Relaxed structures: Fm-3m CdF2(110) on Ia-3 Y2O3(110)

4 cells of CdF2(110) on 1 of Y2O3(110), with [1-11] along [1-1-1]; the film is strained by −1.6% and −1.6% in the plane and +2.0% along its normal. The learned potential PET-MAD placed the film on the substrate, for up to three pairs of terminations. DFT then relaxed up to 6 Å on each side of the interface, with the rest of the substrate held and the rest of the film rigid, and the same atoms of each slab alone.

The interface (40 Cd, 80 F, 60 O and 40 Y atoms), relaxed in r2SCAN+rVV10:
220
Lattice="9.167 0 0 -3.0557 8.6428 0 0 0 50.4" pbc="T T F"
O 5.155 0.825 7.015
O 5.423 8.007 7.028
Y 1.737 5.123 7.062
O 3.927 5.138 7.102
O -0.431 5.522 7.224
Y 4.38 2.929 7.262
O 2.05 3.072 7.348
Y -1.753 7.263 7.276
Y 7.308 1.183 7.435
O 6.492 3.27 7.41
Y 4.395 6.605 8.64
O -0.757 8.548 8.64
O 2.039 6.404 8.771
O -0.489 2.272 8.925
Y -1.496 4.283 8.891
O 6.604 6.33 9.046
Y 1.501 8.625 8.958
Y 1.686 2.013 9.243
O 6.793 0.095 9.294
O 4.019 2.173 9.286
O 6.594 3.25 10.704
O 4.067 5.609 10.684
Y -1.328 7.403 10.657
O -0.473 5.261 10.788
Y 7.82 1.367 10.868
Y 1.728 5.679 10.887
O 0.85 0.788 11.043
O 2.052 3.471 10.954
O 0.835 7.836 11.029
Y 4.398 3.394 11.108
O 3.917 8.638 12.417
Y 7.441 4.462 12.493
O -2.329 6.713 12.499
O 3.783 1.839 12.655
Y 1.528 2.161 12.736
Y 4.583 6.482 12.736
O -0.727 2.482 12.818
O 2.329 6.251 12.974
Y 1.726 8.502 12.98
O 5.25 4.326 13.056
Y 7.838 0.94 14.364
O 2.194 3.515 14.444
O 0.994 0.853 14.525
O -0.862 5.123 14.452
Y 4.385 2.96 14.608
Y -1.726 7.282 14.608
O 0.473 7.704 14.69
O 5.638 1.08 14.771
O 5.117 7.377 14.763
Y 1.329 5.542 14.851
O 8.173 2.119 16.241
Y 1.329 2.301 16.236
O 5.385 4.231 16.16
O 2.583 6.624 16.398
Y 4.583 0 16.479
Y -1.528 4.321 16.479
O 3.529 2.018 16.56
Y 4.782 6.342 16.722
O -2.061 6.524 16.717
O 0.727 4.412 16.798
Y 4.782 3.101 18.107
O 0.994 1.265 18.195
O 0.473 7.563 18.186
O 5.638 0.939 18.268
Y 7.838 1.361 18.35
Y 1.726 5.683 18.35
O 5.117 7.789 18.433
O 6.973 3.52 18.506
O 3.917 5.128 18.514
Y -1.726 7.703 18.593
O 0.864 4.332 19.902
Y 4.374 0.144 19.99
O 3.775 2.397 19.974
O 6.849 6.158 20.143
Y 1.524 2.17 20.201
Y 4.591 6.479 20.237
O 2.336 6.815 20.311
O 8.441 1.93 20.442
Y -1.312 4.18 20.438
O 2.187 0.009 20.554
Y 1.749 5.301 21.881
O 5.269 7.817 21.949
O 5.183 0.803 21.97
O 4.039 5.199 22.037
Y 4.369 2.987 22.075
Y -1.72 7.263 22.117
O 2.029 3.075 22.218
O 6.586 3.371 22.154
Y 7.41 1.192 22.312
O -0.454 5.378 22.257
O -0.782 8.562 23.697
O 2.058 6.445 23.805
Y 4.412 6.667 23.797
O -0.495 2.266 23.87
Y -1.501 4.279 23.861
O 6.559 6.164 23.951
Y 4.591 0.05 24.065
O 6.788 0.079 24.127
Y 1.69 1.985 24.093
O 3.958 2.259 24.123
Cd -1.613 7.396 25.568
F 6.738 3.385 25.745
F -0.519 5.188 25.702
F 3.979 5.332 25.654
Cd 7.701 1.142 25.802
F 2.019 3.376 25.828
Cd 1.669 5.61 25.827
F 5.279 7.549 25.93
F 0.915 0.973 26.019
Cd 4.509 3.19 25.99
F 0.627 7.671 25.995
F 5.324 1.028 26.098
F 8.367 2.241 27.691
F -2.128 6.518 27.663
F 2.403 6.499 27.747
Cd -1.481 4.38 27.803
F 5.374 4.385 27.83
Cd 4.685 6.548 27.834
Cd 4.59 0.024 27.932
F 6.933 0.052 27.923
Cd 1.49 2.206 27.897
F 3.762 2.303 27.873
F 0.8 4.409 27.89
F 2.353 0.113 28.047
F 6.914 3.285 29.744
F 5.33 1.145 29.793
Cd 7.637 1.12 29.772
F 0.709 1.171 29.793
F 2.305 3.275 29.816
Cd 4.607 3.313 29.786
F -0.781 5.447 29.775
Cd 1.557 5.425 29.776
F 3.85 5.472 29.762
Cd -1.488 7.607 29.769
F 0.85 7.556 29.805
F 5.422 7.554 29.763
F 2.308 0.037 31.71
Cd 4.605 0.043 31.71
F 6.903 0.054 31.71
F -0.748 2.197 31.71
Cd 1.55 2.204 31.71
F 3.847 2.215 31.71
Cd -1.506 4.365 31.71
F 0.792 4.375 31.71
F 5.363 4.358 31.71
F -2.264 6.536 31.71
F 2.308 6.519 31.71
Cd 4.605 6.526 31.71
F 0.792 1.134 33.649
F 5.363 1.117 33.65
Cd 7.661 1.124 33.65
F 2.308 3.278 33.65
Cd 4.605 3.285 33.65
F 6.903 3.295 33.649
F -0.748 5.439 33.65
Cd 1.55 5.445 33.65
F 3.847 5.456 33.649
Cd -1.506 7.606 33.65
F 0.792 7.616 33.649
F 5.363 7.599 33.65
F 2.308 0.037 35.589
Cd 4.605 0.043 35.589
F 6.903 0.054 35.589
F -0.748 2.197 35.589
Cd 1.55 2.204 35.589
F 3.847 2.215 35.589
Cd -1.506 4.365 35.589
F 0.792 4.375 35.589
F 5.363 4.358 35.589
F -2.264 6.536 35.589
F 2.308 6.519 35.589
Cd 4.605 6.526 35.589
F 0.792 1.134 37.528
F 5.363 1.117 37.528
Cd 7.661 1.124 37.528
F 2.308 3.278 37.528
Cd 4.605 3.285 37.528
F 6.903 3.295 37.528
F -0.748 5.439 37.528
Cd 1.55 5.445 37.528
F 3.847 5.456 37.528
Cd -1.506 7.606 37.528
F 0.792 7.616 37.528
F 5.363 7.599 37.528
Cd 4.604 0.044 39.434
Cd 1.548 2.205 39.434
Cd -1.508 4.366 39.434
Cd 4.604 6.527 39.434
F 2.304 0.035 39.463
F 6.903 0.056 39.464
F -0.751 2.195 39.463
F 3.848 2.216 39.464
F 0.792 4.377 39.464
F 5.36 4.356 39.463
F -2.264 6.538 39.464
F 2.304 6.517 39.463
F 0.777 1.117 41.35
F 6.888 3.278 41.35
F 3.833 5.439 41.35
F 0.777 7.599 41.35
F 5.37 1.133 41.353
F 2.315 3.294 41.353
F -0.741 5.455 41.353
F 5.37 7.615 41.353
Cd 7.657 1.125 41.479
Cd 4.602 3.286 41.479
Cd 1.546 5.447 41.479
Cd -1.51 7.607 41.479
Cd 4.599 0.042 43.178
Cd 1.543 2.203 43.178
Cd -1.513 4.364 43.178
Cd 4.599 6.524 43.178
F 6.861 0.004 43.365
F 2.337 0.082 43.369
F -0.718 2.243 43.369
F 3.805 2.165 43.365
F 0.749 4.326 43.365
F 5.393 4.403 43.369
F 6.861 6.487 43.365
F 2.337 6.564 43.369

The strained slab of Fm-3m CdF2(110) alone (40 Cd and 80 F atoms), relaxed in r2SCAN+rVV10:
120
Lattice="9.167 0 0 -3.0557 8.6428 0 0 0 30.72" pbc="T T F"
F 0.755 1.086 6.625
F 5.397 1.167 6.623
F 6.867 3.248 6.623
F 2.341 3.325 6.626
F 3.812 5.406 6.625
F -0.717 5.485 6.625
F 0.754 7.567 6.623
F 5.394 7.648 6.626
Cd 7.659 1.127 6.806
Cd 4.603 3.286 6.806
Cd 1.547 5.446 6.805
Cd -1.509 7.607 6.805
Cd 4.603 0.044 8.515
Cd 1.548 2.205 8.518
Cd -1.508 4.367 8.518
Cd 4.602 6.527 8.517
F 2.315 0.05 8.624
F 6.891 0.041 8.623
F -0.74 2.211 8.626
F 3.837 2.2 8.625
F 0.78 4.361 8.624
F 5.37 4.372 8.625
F -2.277 6.522 8.625
F 2.314 6.531 8.625
F 0.792 1.138 10.514
F 5.357 1.113 10.511
Cd 7.659 1.124 10.55
F 2.303 3.273 10.514
F 6.903 3.296 10.513
F -0.752 5.436 10.514
Cd 1.548 5.447 10.55
F 3.848 5.459 10.514
Cd -1.508 7.608 10.549
F 0.793 7.62 10.511
F 5.359 7.594 10.514
Cd 4.603 3.286 10.55
F 2.307 0.037 12.452
Cd 4.604 0.044 12.452
F 6.902 0.055 12.452
F -0.749 2.198 12.452
Cd 1.548 2.205 12.452
F 3.846 2.215 12.452
Cd -1.507 4.365 12.452
F 0.791 4.376 12.452
F 5.362 4.359 12.452
F -2.265 6.537 12.452
F 2.307 6.519 12.452
Cd 4.604 6.526 12.452
F 0.79 1.135 14.391
F 5.362 1.118 14.392
Cd 7.66 1.125 14.392
F 2.307 3.278 14.392
Cd 4.604 3.285 14.392
F 6.902 3.296 14.391
F -0.749 5.439 14.392
Cd 1.549 5.446 14.392
F 3.846 5.456 14.391
Cd -1.507 7.606 14.392
F 0.791 7.617 14.391
F 5.362 7.6 14.392
F 2.307 0.037 16.331
Cd 4.604 0.044 16.331
F 6.902 0.055 16.33
F -0.749 2.198 16.331
Cd 1.548 2.205 16.331
F 3.846 2.215 16.33
Cd -1.507 4.365 16.331
F 0.791 4.376 16.33
F 5.362 4.359 16.331
F -2.265 6.537 16.33
F 2.307 6.519 16.331
Cd 4.604 6.526 16.331
F 0.79 1.135 18.27
F 5.362 1.118 18.27
Cd 7.66 1.125 18.27
F 2.307 3.278 18.27
Cd 4.604 3.285 18.27
F 6.902 3.296 18.27
F -0.749 5.439 18.27
Cd 1.549 5.446 18.27
F 3.846 5.456 18.27
Cd -1.507 7.606 18.27
F 0.791 7.617 18.27
F 5.362 7.6 18.27
F 2.303 0.035 20.205
Cd 4.603 0.045 20.176
F 6.902 0.056 20.206
F -0.752 2.196 20.205
Cd 1.547 2.206 20.176
F 3.847 2.217 20.206
Cd -1.509 4.366 20.176
F 0.791 4.378 20.206
F 5.359 4.357 20.205
F -2.265 6.538 20.206
F 2.303 6.517 20.205
Cd 4.603 6.527 20.176
F 0.776 1.118 22.092
F 5.369 1.134 22.095
F 2.314 3.295 22.095
F 6.887 3.278 22.092
F 3.832 5.439 22.092
F -0.742 5.455 22.095
F 0.776 7.6 22.092
F 5.369 7.616 22.095
Cd 7.656 1.126 22.221
Cd 4.601 3.287 22.221
Cd 1.545 5.447 22.221
Cd -1.511 7.608 22.221
Cd 4.598 0.043 23.92
Cd 1.542 2.204 23.92
Cd -1.514 4.364 23.92
Cd 4.598 6.525 23.92
F 6.859 0.005 24.106
F 2.336 0.083 24.11
F -0.719 2.243 24.11
F 3.804 2.166 24.106
F 0.748 4.327 24.106
F 5.392 4.404 24.11
F 6.859 6.487 24.106
F 2.336 6.564 24.11

The interface (40 Cd, 80 F, 60 O and 40 Y atoms), relaxed in r2SCAN+rVV10:
220
Lattice="9.167 0 0 -3.0557 8.6428 0 0 0 50.4" pbc="T T F"
O 3.828 2.338 7.017
O 0.858 4.26 6.954
Y 4.315 0.217 7.143
O 6.652 5.924 7.172
O 2.449 6.985 7.215
Y 1.542 2.227 7.322
Y 4.61 6.529 7.349
O -0.659 1.963 7.524
Y -1.24 4.171 7.496
O 2.268 0.02 7.561
Y 1.724 5.346 8.663
O 4.039 5.229 8.94
O 5.252 7.834 8.898
O 5.252 0.819 8.962
Y -1.715 7.266 8.973
Y 4.409 2.998 9.053
O 2.087 3.108 9.24
O 6.603 3.384 9.195
O -0.465 5.402 9.196
Y 7.477 1.26 9.3
O -0.732 8.544 10.61
O 2.057 6.441 10.685
Y 4.379 6.633 10.73
O -0.462 2.312 10.876
Y -1.515 4.332 10.948
Y 4.58 0.002 10.963
O 6.586 6.342 11.011
Y 1.736 2.026 11.18
O 4.054 2.213 11.181
O 6.852 0.077 11.273
O 6.584 3.242 12.649
Y -1.329 7.422 12.57
O -0.473 5.26 12.73
O 4.05 5.587 12.658
Y 7.838 1.361 12.813
Y 1.726 5.683 12.813
O 2.061 3.468 12.896
O 0.862 0.806 12.977
O 0.861 7.841 12.968
Y 4.385 3.381 13.056
Y 7.441 4.462 14.441
O -2.329 6.713 14.446
O 3.917 8.638 14.365
O 3.783 1.839 14.603
Y 1.528 2.161 14.684
Y 4.583 6.482 14.684
O -0.727 2.482 14.766
O 2.329 6.251 14.922
Y 1.726 8.502 14.927
O 5.25 4.326 15.003
Y 7.838 0.94 16.312
O 2.194 3.515 16.392
O -0.862 5.123 16.4
O 0.994 0.853 16.473
Y 4.385 2.96 16.555
Y -1.726 7.282 16.555
O 0.473 7.704 16.638
O 5.638 1.08 16.719
O 5.117 7.377 16.711
Y 1.329 5.542 16.799
O 5.385 4.231 18.107
O 8.173 2.119 18.189
Y 1.329 2.301 18.183
O 2.583 6.624 18.345
Y 4.583 0 18.427
Y -1.528 4.321 18.427
O 3.529 2.018 18.508
O 0.727 4.412 18.746
Y 4.782 6.342 18.67
O -2.061 6.524 18.665
O 1.005 1.247 20.12
Y 4.788 3.099 20.061
O 0.469 7.567 20.142
O 5.64 0.929 20.231
Y 7.841 1.349 20.277
Y 1.721 5.688 20.315
O 6.98 3.516 20.444
O 5.104 7.786 20.374
O 3.903 5.125 20.459
Y -1.739 7.698 20.523
O 0.878 4.308 21.884
Y 4.384 0.133 21.95
O 3.834 2.4 21.953
Y 1.566 2.164 22.139
O 6.81 6.173 22.073
Y 4.532 6.468 22.19
O 2.287 6.801 22.281
O 8.469 1.874 22.38
Y -1.326 4.186 22.394
O 2.2 0.009 22.493
O 3.944 5.148 23.87
Y 1.667 5.181 23.874
O 5.274 7.789 23.908
O 5.212 0.799 23.955
O 6.665 3.277 24.011
Y -1.734 7.309 23.959
O 2.096 2.973 24.13
Y 4.433 3.03 24.072
O -0.527 5.514 24.108
Y 7.38 1.139 24.157
F -0.801 8.606 25.644
Cd 4.503 6.426 25.694
F 2.138 6.544 25.667
Cd -1.518 4.343 25.83
F -0.664 2.033 25.855
Cd 4.592 0.03 25.958
F 6.779 6.522 26.02
Cd 1.598 2.224 26.081
F 3.887 2.155 26.107
F 5.3 4.283 26.073
F 0.823 4.358 26.1
F 3.829 8.635 26.128
F 7.01 3.252 27.844
F 3.769 5.576 27.791
F 0.752 7.644 27.811
F 0.866 1.116 27.874
F -0.776 5.452 27.893
Cd 1.523 5.465 27.904
Cd -1.537 7.569 27.906
F 5.373 1.122 27.968
Cd 7.681 1.092 27.966
F 2.367 3.295 27.996
Cd 4.653 3.322 27.964
F 5.396 7.626 27.982
F 2.318 0.029 29.821
Cd 4.603 0.051 29.84
F -0.715 2.186 29.838
Cd -1.486 4.366 29.818
F 0.791 4.381 29.843
F 5.375 4.382 29.809
F 2.285 6.53 29.818
Cd 4.598 6.539 29.81
F 6.895 0.051 29.882
Cd 1.575 2.208 29.859
F 3.869 2.222 29.878
F -2.252 6.52 29.87
F 0.802 1.14 31.77
F 5.374 1.123 31.77
Cd 7.671 1.129 31.77
F 2.318 3.284 31.77
Cd 4.616 3.29 31.77
F 6.913 3.301 31.77
F -0.738 5.444 31.77
Cd 1.56 5.451 31.77
F 3.858 5.461 31.77
Cd -1.496 7.612 31.77
F 0.802 7.622 31.77
F 5.374 7.605 31.77
F 2.318 0.042 33.709
Cd 4.616 0.049 33.709
F 6.913 0.06 33.709
F -0.738 2.203 33.709
Cd 1.56 2.21 33.709
F 3.858 2.22 33.709
Cd -1.496 4.371 33.709
F 0.802 4.381 33.709
F 5.374 4.364 33.709
F -2.254 6.542 33.709
F 2.318 6.524 33.709
Cd 4.616 6.531 33.709
F 0.802 1.14 35.648
F 5.374 1.123 35.649
Cd 7.671 1.129 35.649
F 2.318 3.284 35.649
Cd 4.616 3.29 35.649
F 6.913 3.301 35.648
F -0.738 5.444 35.649
Cd 1.56 5.451 35.649
F 3.858 5.461 35.648
Cd -1.496 7.612 35.649
F 0.802 7.622 35.648
F 5.374 7.605 35.649
F 2.318 0.042 37.588
Cd 4.616 0.049 37.588
F 6.913 0.06 37.587
F -0.738 2.203 37.588
Cd 1.56 2.21 37.588
F 3.858 2.22 37.587
Cd -1.496 4.371 37.588
F 0.802 4.381 37.587
F 5.374 4.364 37.588
F -2.254 6.542 37.587
F 2.318 6.524 37.588
Cd 4.616 6.531 37.588
F 0.803 1.142 39.524
F 5.371 1.121 39.523
Cd 7.67 1.13 39.493
F 2.315 3.281 39.523
Cd 4.614 3.291 39.493
F 6.914 3.302 39.524
F -0.741 5.442 39.523
Cd 1.559 5.452 39.493
F 3.858 5.463 39.524
Cd -1.497 7.612 39.493
F 0.803 7.624 39.524
F 5.371 7.603 39.523
F 6.899 0.042 41.409
F 2.325 0.059 41.413
F -0.731 2.22 41.413
F 3.843 2.203 41.409
F 0.787 4.364 41.409
F 5.381 4.38 41.413
F -2.268 6.524 41.409
F 2.325 6.541 41.413
Cd 4.612 0.051 41.539
Cd 1.557 2.211 41.539
Cd -1.499 4.372 41.539
Cd 4.612 6.533 41.539
Cd 7.665 1.128 43.238
Cd 4.609 3.289 43.238
Cd 1.553 5.45 43.238
Cd -1.502 7.61 43.238
F 0.76 1.091 43.424
F 5.404 1.168 43.428
F 2.348 3.329 43.428
F 6.871 3.251 43.424
F 3.815 5.412 43.424
F -0.708 5.489 43.428
F 0.76 7.573 43.424
F 5.404 7.65 43.428
